Tetragonal LiBaTlSb2 from first principles

This crystal was built from LiBaInSb2 (I-4m2; itself a constructed crystal) by replacing In by Tl.

VASP relaxed the cell in r2SCAN, with PBE PAW potentials (Li_sv, Sb, Ba_sv_GW, Tl_d), a 520 eV cutoff, Gaussian smearing of 0.1 eV. A copy was also relaxed with PBEsol (Quantum ESPRESSO), the machine-learned potential MACE-MPA-0 and SOGGA11 (VASP).

Computing times, on virtual CPUs of a shared Intel Xeon server
Method | k-points | One run
r2SCAN (VASP) | 8×8×8 | not given
r2SCAN (GPAW) | 8×8×8 | 7.2 min on 8 CPUs
PBEsol (Quantum ESPRESSO) | 8×8×8 | not given
SOGGA11 (VASP) | 8×8×8 | not given
LAK (VASP) | 8×8×8 | not given
HSE06 (VASP) | 5×5×5 | not given
MACE-MPA-0 | n/a | under 1 s on 1 CPU
One run is the wall time to compute the 5-atom cell from scratch, at fixed geometry with those k-points, plus any analysis of its bands, orbitals and charges, which differs between methods.

SOGGA11 is a GGA of the Minnesota family, which keeps the gradient expansion to second order and was otherwise fitted to molecules. The density of states is a broadened average over interpolated bands, and can be 20% or more from the value at the Fermi level itself.

Tetragonal, I-4m2 (No. 119), with a = 4.696 Å, c = 14.115 Å
Li 2a (0, 0, 0)
Tl 2b (0, 0, 1/2)
Sb 4f (1/2, 0, 0.1339)
Ba 2c (0, 1/2, 1/4)

Property | Method and value
Formation energy (eV/atom) | r2SCAN gives −0.709, PBEsol gives −0.594, MACE-MPA-0 gives −0.568, SOGGA11 gives −0.690
Volume per atom (Å³) | r2SCAN gives 31.13, PBEsol gives 30.04, MACE-MPA-0 gives 31.97, SOGGA11 gives 31.16
Bulk modulus (GPa) | PBEsol gives 35
Density of states at E_F (states/eV per atom) | r2SCAN gives 0.17, PBEsol gives 0.20, SOGGA11 gives 0.24
Shear modulus (GPa) | PBEsol gives 10
Debye temperature from elasticity (K) | PBEsol gives 136
Highest phonon at Γ (cm⁻¹) | PBEsol gives 233, MACE-MPA-0 gives 199

It has no band gap in r2SCAN, and the states at the Fermi level are mainly Sb p and Tl s.

At 0 K, PBEsol finds no imaginary vibration at the zone centre, though MACE-MPA-0 finds almost no stiffness against one strain.